Relaxed point defects in Ba2ZnAs2 (Ibam)

Each is one defect in a periodic cell, named by the atoms that it adds and removes. Nearby atoms may have rearranged, and its site needn't be the most stable one. Unless it was free, the lattice is the bulk crystal's, which may come from another functional.

One As vacancy (As19Ba20Zn10, charge +3), loosely relaxed in r2SCAN+rVV10:
49
Lattice="-3.4367 6.714 -9.8171 -3.4367 -6.714 -9.8171 -10.3102 6.714 3.2724" pbc="T T T"
Zn -7.015 -0.172 -17.838
As -8.145 1.506 -16.462
Zn -6.869 -0.015 -14.758
Ba -5.658 4.777 -13.163
Ba -4.746 -1.846 -13.075
As -8.234 -1.431 -13.146
As -5.488 1.438 -13.106
Ba -8.963 1.873 -13.138
Ba -12.394 4.86 -13.115
As -15.737 5.349 -13.147
As -8.939 5.274 -13.083
Ba -15.027 8.62 -12.945
Zn -6.879 -0.014 -11.476
Zn -10.317 6.719 -11.448
Ba -11.593 1.918 -9.981
As -8.245 1.447 -9.851
Ba -5.664 -4.867 -9.818
Ba -8.968 -1.863 -9.829
As -5.487 -1.452 -9.838
Ba -4.797 1.868 -9.825
Ba -8.219 4.844 -9.813
As -11.69 5.287 -9.79
As -4.746 5.332 -9.82
As -8.948 8.162 -9.802
Ba -12.394 8.592 -9.8
Zn -6.882 -0.029 -8.223
Zn -10.29 6.715 -8.177
Ba -4.801 -1.847 -6.574
As -8.302 -1.411 -6.558
As -5.511 1.434 -6.551
Ba -8.838 1.873 -6.56
Ba -5.636 4.772 -6.465
Ba -12.422 4.936 -6.54
As -8.964 5.257 -6.518
As -11.711 8.119 -6.52
Ba -8.211 8.599 -6.522
Ba -11.657 11.431 -6.543
Zn -6.869 -0.018 -4.891
Zn -10.295 6.713 -4.872
As -8.248 1.46 -3.274
Ba -4.776 1.87 -3.262
As -8.926 8.159 -3.264
Ba -12.41 8.612 -3.254
As -1.285 1.501 -3.193
Ba -8.196 4.854 -3.244
As -11.698 5.305 -3.237
Zn -10.315 6.712 -1.611
As -8.872 5.346 0.058
Zn -10.462 6.545 1.462

One As vacancy (As19Ba20Zn10, charge +1), loosely relaxed in r2SCAN+rVV10:
49
Lattice="-3.4367 6.714 -9.8171 -3.4367 -6.714 -9.8171 -10.3102 6.714 3.2724" pbc="T T T"
Zn -6.795 0.091 -18.229
As -8.186 1.472 -16.476
Zn -6.874 -0.01 -14.791
As -15.786 5.339 -13.195
Ba -4.786 -1.862 -13.116
As -8.246 -1.431 -13.138
As -5.504 1.448 -13.112
Ba -8.948 1.876 -13.149
Ba -12.42 4.853 -13.103
As -8.931 5.277 -13.075
Ba -5.521 4.882 -13.035
Ba -15.075 8.601 -13.011
Zn -6.878 -0.012 -11.477
Zn -10.327 6.711 -11.444
Ba -11.639 1.879 -9.892
Ba -5.667 -4.851 -9.824
Ba -8.997 -1.854 -9.828
As -5.488 -1.463 -9.832
As -8.273 1.42 -9.834
Ba -4.796 1.859 -9.823
Ba -8.236 4.811 -9.818
As -4.876 5.231 -9.823
As -11.724 5.268 -9.802
As -8.973 8.159 -9.801
Ba -12.427 8.592 -9.796
Zn -6.872 -0.044 -8.208
Zn -10.32 6.689 -8.18
Ba -5.507 4.872 -6.601
Ba -4.777 -1.866 -6.53
As -8.28 -1.442 -6.547
As -5.519 1.44 -6.545
Ba -8.884 1.856 -6.549
Ba -12.434 4.827 -6.542
As -8.953 5.243 -6.531
As -11.734 8.084 -6.522
Ba -8.212 8.563 -6.531
Ba -11.634 11.439 -6.543
Zn -6.869 -0.024 -4.885
Zn -10.311 6.686 -4.88
As -8.266 1.448 -3.272
Ba -4.782 1.879 -3.277
Ba -8.196 4.848 -3.255
As -8.925 8.147 -3.262
As -1.312 1.473 -3.181
As -11.696 5.283 -3.243
Ba -12.41 8.591 -3.249
Zn -10.318 6.704 -1.588
As -8.922 5.331 0.092
Zn -10.229 6.802 1.855

One As vacancy (As19Ba20Zn10, charge +2, atomic moments summing to 0.3 μB), relaxed in r2SCAN+rVV10:
49
Lattice="-3.4367 6.714 -9.8171 -3.4367 -6.714 -9.8171 -10.3102 6.714 3.2724" pbc="T T T"
Zn -6.948 -0.084 -17.94
As -8.181 1.488 -16.444
Zn -6.873 -0.009 -14.757
Ba -4.754 -1.846 -13.093
As -8.24 -1.432 -13.137
As -5.489 1.443 -13.104
Ba -8.961 1.879 -13.125
Ba -5.608 4.809 -13.121
Ba -12.4 4.853 -13.096
As -15.763 5.333 -13.15
As -8.935 5.276 -13.087
Ba -15.051 8.614 -12.974
Zn -6.877 -0.005 -11.473
Zn -10.316 6.716 -11.448
Ba -11.617 1.902 -9.945
Ba -5.649 -4.861 -9.815
Ba -8.971 -1.865 -9.833
As -5.483 -1.45 -9.834
As -8.257 1.441 -9.839
Ba -4.778 1.861 -9.824
Ba -8.222 4.84 -9.818
As -11.695 5.274 -9.797
As -4.786 5.305 -9.817
As -8.944 8.159 -9.808
Ba -12.405 8.588 -9.793
Zn -6.878 -0.02 -8.211
Zn -10.303 6.711 -8.179
Ba -4.783 -1.841 -6.56
As -8.289 -1.421 -6.554
As -5.511 1.444 -6.55
Ba -8.873 1.874 -6.55
Ba -5.595 4.802 -6.512
Ba -12.417 4.886 -6.538
As -8.95 5.254 -6.529
As -11.711 8.114 -6.524
Ba -8.218 8.585 -6.537
Ba -11.656 11.442 -6.548
Zn -6.871 -0.008 -4.893
Zn -10.3 6.702 -4.883
As -8.257 1.453 -3.272
Ba -4.78 1.871 -3.269
Ba -8.197 4.849 -3.256
As -8.922 8.153 -3.268
Ba -12.41 8.593 -3.27
As -1.314 1.485 -3.204
As -11.695 5.288 -3.24
Zn -10.314 6.71 -1.612
As -8.899 5.328 0.057
Zn -10.393 6.629 1.571

One Ba vacancy (As20Ba19Zn10, charge -2), relaxed in r2SCAN+rVV10:
49
Lattice="-3.4367 6.714 -9.8171 -3.4367 -6.714 -9.8171 -10.3102 6.714 3.2724" pbc="T T T"
Zn -6.863 -0.024 -17.978
As -8.274 1.434 -16.364
Zn -6.844 -0.009 -14.711
As -8.844 5.331 -13.158
As -8.292 -1.383 -13.127
As -5.433 1.453 -13.113
Ba -8.982 1.951 -13.132
Ba -12.362 4.887 -13.117
Ba -5.504 4.851 -13.066
As -12.277 1.557 -12.966
As -15.779 5.232 -13.046
Ba -4.636 -1.814 -12.932
Zn -6.906 0.044 -11.492
Zn -10.217 6.815 -11.528
As -11.641 5.305 -9.998
Ba -8.959 -1.851 -9.858
As -8.826 8.266 -9.925
Ba -5.462 -4.76 -9.798
As -5.595 -1.403 -9.849
As -8.266 1.522 -9.834
Ba -4.768 1.818 -9.836
Ba -8.219 4.974 -9.831
As -4.816 5.242 -9.797
Ba -12.283 8.582 -9.845
Ba -11.636 1.985 -9.685
Zn -6.914 0.022 -8.2
Zn -10.82 6.176 -7.911
Ba -4.662 -1.846 -6.742
As -8.257 -1.464 -6.554
As -5.444 1.443 -6.596
Ba -5.536 4.826 -6.55
As -8.952 5.18 -6.553
As -11.764 8.058 -6.553
Ba -8.386 8.457 -6.552
As -12.352 1.364 -6.499
Ba -9.031 1.854 -6.547
Ba -11.637 11.519 -6.516
Zn -10.87 6.119 -5.226
Zn -6.811 0.012 -4.965
As -8.218 1.512 -3.337
Ba -11.654 1.906 -3.33
Ba -4.682 1.945 -3.332
Ba -8.238 4.964 -3.284
Ba -12.266 8.563 -3.279
As -1.338 1.474 -3.23
As -11.654 5.259 -3.112
Zn -10.225 6.787 -1.579
As -8.889 5.274 0.04
Zn -10.282 6.707 1.675

One interstitial As atom (As21Ba20Zn10, charge +1), loosely relaxed in r2SCAN+rVV10:
51
Lattice="-3.4367 6.714 -9.8171 -3.4367 -6.714 -9.8171 -10.3102 6.714 3.2724" pbc="T T T"
Zn -6.841 -0.262 -18.033
As -8.286 1.29 -16.438
Zn -6.811 -0.038 -14.75
As -8.251 -1.413 -13.169
Ba -4.721 -1.873 -13.085
As -5.478 1.44 -13.11
Ba -8.916 1.908 -13.103
Ba -12.354 4.835 -13.129
As -15.747 5.232 -13.104
As -8.879 5.277 -13.12
Ba -14.802 8.492 -12.916
Zn -6.86 -0.003 -11.491
Zn -10.281 6.729 -11.492
Ba -8.953 -1.856 -9.868
As -5.526 -1.443 -9.896
As -8.262 1.46 -9.859
Ba -4.757 1.832 -9.863
Ba -11.634 1.905 -9.864
Ba -8.211 4.829 -9.857
As -4.811 5.232 -9.873
As -11.68 5.279 -9.86
As -8.986 8.182 -9.842
Ba -12.377 8.58 -9.812
As -3.407 -4.206 -8.219
Zn -6.871 -0.018 -8.243
Zn -10.294 6.69 -8.215
Ba -4.748 -1.843 -6.585
As -8.243 -1.436 -6.584
As -5.45 1.405 -6.604
Ba -8.903 1.876 -6.57
Ba -5.541 4.729 -6.575
Ba -12.38 4.874 -6.573
As -8.882 5.28 -6.578
As -11.669 8.119 -6.56
Ba -8.228 8.601 -6.596
Ba -11.575 11.445 -6.581
As -12.269 1.291 -6.54
Zn -6.831 -0.024 -4.951
Zn -10.253 6.694 -4.915
Ba -4.747 1.866 -3.353
Ba -2.085 -1.882 -3.35
As -1.333 1.44 -3.323
As -8.131 1.468 -3.326
Ba -8.169 4.851 -3.288
As -11.597 5.271 -3.261
As -8.855 8.168 -3.305
Ba -12.365 8.551 -3.302
Zn -10.259 6.714 -1.672
Ba -2.313 1.787 -0.238
As -8.872 5.302 0.012
Zn -10.312 6.676 1.592

One interstitial As atom (As21Ba20Zn10, charge +3), relaxed in r2SCAN+rVV10:
51
Lattice="-3.4367 6.714 -9.8171 -3.4367 -6.714 -9.8171 -10.3102 6.714 3.2724" pbc="T T T"
Zn -6.91 0.025 -18.005
As -8.421 1.332 -16.419
Zn -6.875 -0.059 -14.736
As -5.564 1.468 -13.163
Ba -4.743 -1.848 -13.136
As -8.208 -1.499 -13.055
Ba -9.024 1.787 -13.093
Ba -12.44 4.861 -13.052
As -8.975 5.212 -13.118
As -15.838 5.268 -13.132
Zn -6.867 -0.008 -11.472
Zn -10.31 6.662 -11.448
Ba -5.393 -4.524 -10.044
Ba -8.378 4.553 -9.996
Ba -8.979 -1.906 -9.793
As -5.419 -1.307 -9.831
As -8.303 1.33 -9.823
Ba -11.663 1.85 -9.802
Ba -4.81 1.929 -9.802
As -11.664 5.278 -9.78
As -5.048 5.422 -9.753
As -8.74 8.036 -9.767
Ba -12.482 8.557 -9.791
Zn -6.874 -0.004 -8.18
Zn -10.262 6.743 -8.177
As -6.837 6.736 -8.201
Ba -4.77 -1.904 -6.567
Ba -8.947 1.912 -6.555
Ba -12.407 4.915 -6.554
As -8.739 5.379 -6.588
As -11.65 8.194 -6.564
As -8.312 -1.331 -6.531
As -5.443 1.331 -6.539
As -12.405 1.478 -6.533
Ba -11.628 11.628 -6.537
Ba -5.395 4.553 -6.344
Ba -8.332 8.863 -6.337
Zn -6.877 -0.013 -4.889
Zn -10.275 6.765 -4.899
Ba -2.141 -1.872 -3.337
As -1.372 1.441 -3.324
Ba -11.579 1.841 -3.302
Ba -4.718 1.782 -3.271
As -11.619 5.239 -3.346
Ba -12.387 8.565 -3.294
As -8.184 1.469 -3.204
Ba -8.175 4.842 -3.204
As -8.936 8.15 -3.219
Zn -10.31 6.688 -1.634
As -9.012 5.234 0.084
Zn -10.335 6.779 1.621

One interstitial As atom (As21Ba20Zn10, charge -1), loosely relaxed in r2SCAN+rVV10:
51
Lattice="-3.4367 6.714 -9.8171 -3.4367 -6.714 -9.8171 -10.3102 6.714 3.2724" pbc="T T T"
Zn -6.755 0.067 -17.883
As -8.195 1.452 -16.239
Zn -6.781 -0.065 -14.617
Ba -5.648 4.747 -13.191
Ba -8.951 1.831 -13.09
Ba -12.432 4.862 -13.06
As -8.95 5.222 -13.071
As -8.263 -1.453 -13.035
As -5.407 1.343 -12.983
As -15.764 5.241 -13
Ba -4.689 -2.079 -12.946
Ba -14.967 8.609 -12.844
Zn -6.819 -0.056 -11.417
Zn -10.31 6.71 -11.439
Ba -11.394 1.795 -10.037
Ba -8.946 -1.88 -9.779
As -8.136 1.473 -9.811
Ba -4.738 1.851 -9.788
Ba -8.168 4.868 -9.816
As -11.616 5.258 -9.842
As -4.738 5.31 -9.799
As -8.96 8.183 -9.802
Ba -12.377 8.559 -9.779
As -5.499 -1.476 -9.729
Ba -5.663 -4.932 -9.627
Zn -6.849 -0.003 -8.154
Zn -10.285 6.704 -8.167
As -13.414 2.16 -7.914
As -11.67 8.159 -6.566
Ba -4.736 -1.853 -6.548
As -8.255 -1.435 -6.521
As -5.473 1.441 -6.526
Ba -8.836 1.947 -6.535
Ba -12.353 4.804 -6.515
Ba -5.466 4.864 -6.517
As -8.841 5.321 -6.544
Ba -8.195 8.615 -6.512
Ba -11.66 11.624 -6.546
As -11.951 1.481 -6.067
Zn -6.865 -0.037 -4.888
Zn -10.301 6.725 -4.926
As -1.765 1.26 -3.517
Ba -12.439 8.603 -3.353
As -8.233 1.444 -3.257
Ba -8.206 4.845 -3.276
As -11.651 5.248 -3.295
As -8.934 8.16 -3.306
Ba -4.845 1.886 -3.247
Zn -10.365 6.73 -1.643
As -8.922 5.268 -0.032
Zn -10.511 6.618 1.398

One interstitial As atom (As21Ba20Zn10, charge +2, atomic moments summing to 0.5 μB), loosely relaxed in r2SCAN+rVV10:
51
Lattice="-3.4367 6.714 -9.8171 -3.4367 -6.714 -9.8171 -10.3102 6.714 3.2724" pbc="T T T"
Zn -6.841 -0.26 -18.036
As -8.252 1.319 -16.449
Zn -6.8 -0.06 -14.744
As -8.245 -1.405 -13.166
Ba -4.73 -1.897 -13.087
As -5.487 1.428 -13.116
Ba -8.931 1.907 -13.093
Ba -12.345 4.816 -13.134
As -15.742 5.239 -13.107
As -8.88 5.282 -13.123
Ba -14.79 8.486 -12.9
Zn -6.866 0.002 -11.491
Zn -10.279 6.717 -11.493
Ba -8.967 -1.855 -9.867
As -5.537 -1.459 -9.892
As -8.256 1.449 -9.86
Ba -4.758 1.836 -9.855
Ba -11.623 1.904 -9.885
As -4.818 5.237 -9.87
As -11.678 5.284 -9.858
Ba -8.212 4.817 -9.848
As -8.982 8.177 -9.846
Ba -12.354 8.596 -9.804
As -3.406 -4.18 -8.22
Zn -6.882 -0.03 -8.241
Zn -10.283 6.694 -8.217
Ba -4.755 -1.821 -6.571
As -8.255 -1.426 -6.58
As -5.462 1.405 -6.609
Ba -8.889 1.895 -6.577
Ba -5.531 4.719 -6.575
Ba -12.365 4.894 -6.587
As -8.872 5.29 -6.579
As -11.659 8.118 -6.557
Ba -8.233 8.611 -6.587
Ba -11.588 11.43 -6.586
As -12.302 1.318 -6.532
Zn -6.837 -0.022 -4.95
Zn -10.247 6.685 -4.918
Ba -4.763 1.879 -3.358
Ba -2.082 -1.894 -3.343
As -1.322 1.431 -3.315
As -8.138 1.46 -3.323
Ba -8.156 4.857 -3.29
As -11.585 5.255 -3.263
As -8.863 8.16 -3.304
Ba -12.363 8.552 -3.305
Zn -10.254 6.719 -1.669
Ba -2.334 1.772 -0.259
As -8.882 5.31 0.009
Zn -10.325 6.657 1.589

One interstitial Ba atom (As20Ba21Zn10, charge +1, atomic moments summing to 0.3 μB), loosely relaxed in r2SCAN+rVV10:
51
Lattice="-3.4367 6.714 -9.8171 -3.4367 -6.714 -9.8171 -10.3102 6.714 3.2724" pbc="T T T"
Zn -6.855 0.009 -18.006
As -8.168 1.507 -16.376
Zn -6.815 0.032 -14.73
Ba -9.018 1.784 -13.169
Ba -4.757 -1.835 -13.122
As -8.207 -1.472 -13.082
As -5.501 1.472 -13.093
Ba -12.422 4.882 -13.063
Ba -5.585 4.858 -13.084
As -8.971 5.24 -13.096
As -15.751 5.3 -13.1
Zn -6.859 0.009 -11.476
Zn -10.365 6.745 -11.452
Ba -5.218 -4.517 -10.012
Ba -8.516 4.521 -10.002
Ba -8.947 -1.884 -9.812
As -5.442 -1.342 -9.83
As -8.302 1.344 -9.848
Ba -11.682 1.844 -9.817
Ba -4.805 1.894 -9.796
As -4.743 5.216 -9.842
As -11.738 5.301 -9.81
As -9.009 8.222 -9.808
Ba -12.449 8.612 -9.81
Zn -6.872 -0.001 -8.181
Zn -10.321 6.723 -8.177
Ba -6.87 6.709 -8.187
As -12.317 1.427 -6.562
Ba -8.939 1.89 -6.568
Ba -11.652 11.578 -6.563
Ba -4.793 -1.887 -6.549
As -8.297 -1.345 -6.532
As -5.437 1.346 -6.52
Ba -12.395 4.862 -6.53
As -8.994 5.215 -6.523
As -11.734 8.138 -6.531
Ba -5.227 4.524 -6.364
Ba -8.518 8.908 -6.35
Zn -6.876 0.007 -4.89
Zn -10.324 6.679 -4.87
As -1.364 1.43 -3.304
As -8.238 1.471 -3.276
Ba -11.599 1.896 -3.286
Ba -8.158 4.853 -3.278
As -11.704 5.258 -3.263
Ba -12.37 8.558 -3.27
Ba -4.721 1.779 -3.197
As -8.94 8.142 -3.243
Zn -10.307 6.657 -1.637
As -8.911 5.257 -0.011
Zn -10.289 6.682 1.597

One interstitial Zn atom (As20Ba20Zn11, charge +2), loosely relaxed in r2SCAN+rVV10:
51
Lattice="-3.4367 6.714 -9.8171 -3.4367 -6.714 -9.8171 -10.3102 6.714 3.2724" pbc="T T T"
Zn -6.963 0.032 -17.988
As -8.57 1.334 -16.489
Zn -6.953 -0.026 -14.776
As -5.61 1.48 -13.175
Ba -4.796 -1.848 -13.136
As -8.238 -1.484 -13.065
Ba -9.06 1.805 -13.107
As -8.983 5.226 -13.114
As -15.845 5.288 -13.116
Ba -12.425 4.866 -13.042
Zn -6.9 0.002 -11.472
Zn -10.277 6.682 -11.403
Ba -5.416 -4.561 -9.995
Ba -8.375 4.558 -9.969
Ba -8.997 -1.914 -9.792
As -5.451 -1.324 -9.838
As -8.338 1.33 -9.819
Ba -11.715 1.83 -9.784
Ba -4.823 1.918 -9.823
As -11.695 5.288 -9.786
Ba -12.496 8.561 -9.798
As -5.104 5.378 -9.698
As -8.658 8.042 -9.698
Zn -6.891 -0.004 -8.182
Zn -10.262 6.744 -8.193
Zn -6.893 6.72 -8.179
As -8.685 5.382 -6.663
Ba -4.79 -1.92 -6.572
Ba -12.42 4.902 -6.573
As -11.685 8.179 -6.574
As -8.337 -1.324 -6.524
As -5.445 1.325 -6.545
As -12.415 1.463 -6.519
Ba -8.964 1.921 -6.539
Ba -11.681 11.617 -6.521
Ba -5.417 4.563 -6.392
Ba -8.378 8.867 -6.368
Zn -6.879 -0.006 -4.893
Zn -10.255 6.723 -4.947
As -11.627 5.219 -3.361
Ba -2.174 -1.858 -3.313
As -1.389 1.423 -3.32
Ba -11.6 1.843 -3.291
Ba -4.733 1.801 -3.252
Ba -12.382 8.542 -3.307
As -8.176 1.477 -3.193
Ba -8.176 4.853 -3.235
As -8.961 8.137 -3.23
Zn -10.329 6.655 -1.64
As -9.037 5.222 0.089
Zn -10.416 6.724 1.675

As in place of one Ba atom (As21Ba19Zn10, charge +1), loosely relaxed in r2SCAN+rVV10:
50
Lattice="-3.4367 6.714 -9.8171 -3.4367 -6.714 -9.8171 -10.3102 6.714 3.2724" pbc="T T T"
Zn -6.863 -0.085 -18.001
As -8.269 1.368 -16.355
Zn -6.826 -0.008 -14.714
As -5.444 1.478 -13.127
Ba -9.024 1.915 -13.114
Ba -12.384 4.838 -13.133
As -15.775 5.213 -13.081
As -8.876 5.314 -13.104
Ba -4.622 -1.821 -13.025
As -8.147 -1.44 -13.021
Zn -6.872 0.147 -11.524
Zn -10.241 6.774 -11.5
As -11.633 5.269 -10.003
As -4.815 5.266 -9.866
As -8.878 8.269 -9.877
Ba -12.328 8.517 -9.864
Ba -5.369 -4.777 -9.819
Ba -9.005 -1.811 -9.818
As -8.225 1.453 -9.819
Ba -4.838 1.971 -9.82
Ba -8.168 4.97 -9.836
As -5.209 -1.323 -9.715
Ba -11.558 2.067 -9.548
Zn -6.865 0.053 -8.141
Zn -10.697 6.052 -7.917
Ba -8.224 8.451 -6.682
As -8.248 -1.481 -6.589
Ba -4.9 -1.979 -6.484
As -12.35 1.285 -6.542
As -5.491 1.444 -6.538
Ba -9.002 1.88 -6.505
Ba -5.489 4.802 -6.527
As -8.827 5.198 -6.546
As -11.946 7.826 -6.531
Ba -11.632 11.478 -6.529
As -12.997 5.511 -6.091
Zn -10.289 6.523 -4.976
Zn -6.853 0.029 -4.904
As -12.034 5.252 -3.704
Ba -2.078 -1.842 -3.357
Ba -11.687 1.873 -3.395
As -8.962 8.12 -3.397
As -8.268 1.454 -3.307
As -1.304 1.462 -3.29
Ba -4.685 1.888 -3.279
Ba -8.101 4.834 -3.276
Ba -12.422 8.528 -3.261
Zn -10.034 6.993 -1.503
As -8.96 5.237 -0.107
Zn -10.259 6.668 1.609

As in place of one Ba atom (As21Ba19Zn10, charge -1), relaxed in r2SCAN+rVV10:
50
Lattice="-3.4367 6.714 -9.8171 -3.4367 -6.714 -9.8171 -10.3102 6.714 3.2724" pbc="T T T"
Zn -6.863 -0.068 -17.965
As -8.296 1.394 -16.345
Zn -6.868 -0.013 -14.717
Ba -4.658 -1.839 -13.078
As -5.504 1.466 -13.115
Ba -8.952 1.921 -13.064
Ba -12.319 4.892 -13.092
As -15.785 5.207 -13.058
As -8.836 5.334 -13.123
As -8.234 -1.433 -13.05
As -12.247 1.602 -12.911
Zn -6.846 0.013 -11.454
Zn -10.231 6.817 -11.505
Ba -4.821 1.96 -9.856
Ba -8.153 4.869 -9.884
As -11.597 5.306 -9.931
Ba -12.447 8.543 -9.877
Ba -5.421 -4.778 -9.778
Ba -9.006 -1.856 -9.812
As -5.357 -1.333 -9.783
As -8.244 1.437 -9.797
As -4.83 5.265 -9.802
As -8.9 8.177 -9.766
Ba -11.633 2.002 -9.635
Zn -10.317 6.563 -8.185
Zn -6.857 0.049 -8.145
As -13.121 5.946 -7.249
Ba -4.653 -1.894 -6.628
As -8.194 -1.502 -6.569
As -5.403 1.435 -6.563
As -8.924 5.175 -6.601
As -11.825 8.053 -6.592
As -12.367 1.336 -6.481
Ba -9.034 1.863 -6.537
Ba -5.534 4.796 -6.525
Ba -11.607 11.528 -6.506
Ba -8.288 8.434 -6.411
Zn -11.17 5.603 -5.529
Zn -6.804 0.026 -4.955
Ba -2.052 -1.846 -3.294
As -8.203 1.515 -3.341
Ba -11.667 1.88 -3.336
Ba -4.685 1.914 -3.29
Ba -8.285 4.989 -3.339
Ba -12.228 8.485 -3.306
As -1.344 1.449 -3.231
As -11.634 5.222 -3.156
Zn -10.184 6.797 -1.578
As -8.888 5.257 0.035
Zn -10.266 6.685 1.669

As in place of one Ba atom (As21Ba19Zn10, charge -3), loosely relaxed in r2SCAN+rVV10:
50
Lattice="-3.4367 6.714 -9.8171 -3.4367 -6.714 -9.8171 -10.3102 6.714 3.2724" pbc="T T T"
Zn -6.801 -0.067 -17.955
As -8.237 1.419 -16.349
Zn -6.787 0.008 -14.715
Ba -8.96 2.005 -13.158
Ba -12.301 4.935 -13.168
As -8.235 -1.344 -13.114
As -5.365 1.497 -13.139
As -8.775 5.383 -13.149
Ba -5.482 4.883 -13.005
As -15.724 5.232 -13.043
Ba -4.539 -1.794 -12.939
As -12.213 1.622 -12.914
Zn -6.841 0.155 -11.559
Zn -10.153 6.908 -11.576
As -11.6 5.379 -10.12
As -8.748 8.355 -9.979
Ba -8.874 -1.781 -9.865
As -5.497 -1.305 -9.861
Ba -5.348 -4.735 -9.76
As -8.2 1.55 -9.841
Ba -4.754 1.94 -9.839
Ba -8.277 5.064 -9.766
As -4.792 5.279 -9.771
Ba -12.198 8.608 -9.833
Ba -11.618 2.094 -9.61
Zn -6.834 0.114 -8.16
Zn -11.382 5.809 -7.772
Ba -4.6 -1.843 -6.736
As -8.139 -1.48 -6.588
As -5.364 1.491 -6.59
As -13.383 4.284 -6.554
As -9.101 5.099 -6.559
Ba -8.541 8.307 -6.567
As -12.227 1.257 -6.471
Ba -8.982 1.84 -6.547
Ba -5.548 4.861 -6.533
As -11.826 8.088 -6.546
Ba -11.531 11.476 -6.523
Zn -11.463 5.722 -5.327
Zn -6.725 0.051 -4.978
As -8.162 1.566 -3.379
Ba -11.656 1.979 -3.351
Ba -4.584 1.999 -3.345
Ba -8.289 5.029 -3.33
Ba -12.167 8.549 -3.289
As -1.275 1.487 -3.191
As -11.607 5.292 -2.969
Zn -10.141 6.834 -1.512
As -8.797 5.305 0.062
Zn -10.207 6.696 1.698

As in place of one Ba atom (As21Ba19Zn10, charge -2, atomic moments summing to 0.5 μB), relaxed in r2SCAN+rVV10:
50
Lattice="-3.4367 6.714 -9.8171 -3.4367 -6.714 -9.8171 -10.3102 6.714 3.2724" pbc="T T T"
Zn -6.859 0.008 -17.911
As -8.251 1.462 -16.353
Zn -6.794 0.013 -14.711
Ba -8.971 2.023 -13.169
Ba -12.321 4.947 -13.16
As -8.779 5.4 -13.168
As -8.252 -1.335 -13.135
As -5.391 1.489 -13.121
As -15.73 5.274 -13.069
Ba -5.489 4.881 -13.007
Ba -4.523 -1.78 -12.892
As -12.232 1.631 -12.92
Zn -10.165 6.918 -11.587
Zn -6.887 0.125 -11.545
As -11.583 5.386 -10.121
As -8.783 8.369 -9.976
Ba -8.951 -1.766 -9.868
As -5.613 -1.335 -9.865
Ba -5.477 -4.723 -9.767
As -8.226 1.568 -9.843
Ba -4.788 1.919 -9.844
Ba -8.242 5.083 -9.807
As -4.757 5.319 -9.771
Ba -12.2 8.598 -9.817
Ba -11.611 2.126 -9.654
Zn -6.878 0.077 -8.176
Zn -11.188 5.768 -7.798
Ba -4.571 -1.827 -6.788
As -8.217 -1.454 -6.579
As -5.394 1.474 -6.61
As -12.959 3.881 -6.556
Ba -8.531 8.347 -6.556
As -12.311 1.431 -6.476
Ba -8.961 1.87 -6.537
Ba -5.538 4.853 -6.532
As -8.975 5.12 -6.543
As -11.868 7.922 -6.546
Ba -11.644 11.447 -6.509
Zn -11.239 5.607 -5.31
Zn -6.742 0.043 -4.984
As -8.179 1.574 -3.37
Ba -4.614 2.017 -3.357
Ba -11.637 2.001 -3.296
Ba -8.244 5.035 -3.277
Ba -12.167 8.537 -3.307
As -1.292 1.52 -3.198
As -11.586 5.305 -2.959
Zn -10.144 6.853 -1.506
As -8.829 5.338 0.104
Zn -10.264 6.763 1.662

As in place of one Zn atom (As21Ba20Zn9, charge +3), relaxed in r2SCAN+rVV10:
50
Lattice="-3.4367 6.714 -9.8171 -3.4367 -6.714 -9.8171 -10.3102 6.714 3.2724" pbc="T T T"
As -6.871 0.003 -18.003
As -8.146 1.381 -16.439
Zn -6.865 0.003 -14.638
As -15.892 5.349 -13.166
As -8.233 -1.447 -13.107
As -5.492 1.459 -13.091
Ba -12.381 4.848 -13.111
As -8.938 5.253 -13.101
Ba -4.731 -1.852 -13.04
Ba -8.979 1.881 -13.046
Zn -10.311 6.708 -11.455
Zn -6.872 0.007 -11.449
Ba -5.646 -4.757 -9.922
Ba -11.635 1.877 -9.869
Ba -8.976 -1.877 -9.85
As -5.472 -1.425 -9.836
As -8.258 1.446 -9.837
Ba -4.75 1.846 -9.809
Ba -8.239 4.844 -9.801
As -11.681 5.253 -9.808
As -8.927 8.142 -9.815
Ba -12.395 8.562 -9.81
As -4.726 5.348 -9.747
Zn -6.893 -0.005 -8.204
Zn -10.308 6.705 -8.175
Ba -4.776 -1.837 -6.569
As -8.25 -1.45 -6.569
As -5.502 1.429 -6.569
Ba -8.221 8.569 -6.554
Ba -11.549 11.469 -6.648
As -12.471 1.378 -6.478
Ba -8.961 1.853 -6.544
Ba -12.407 4.877 -6.526
As -8.934 5.264 -6.523
As -11.679 8.144 -6.531
Ba -5.629 4.756 -6.449
Zn -6.871 -0.009 -4.922
Zn -10.293 6.71 -4.89
Ba -2.139 -1.855 -3.33
As -8.252 1.429 -3.284
As -1.378 1.459 -3.279
Ba -4.788 1.847 -3.29
As -11.713 5.29 -3.261
As -8.922 8.158 -3.261
Ba -12.435 8.563 -3.29
Ba -11.534 1.955 -3.173
Ba -8.207 4.833 -3.245
Zn -10.311 6.721 -1.651
As -8.95 5.267 0.01
Zn -10.316 6.717 1.543
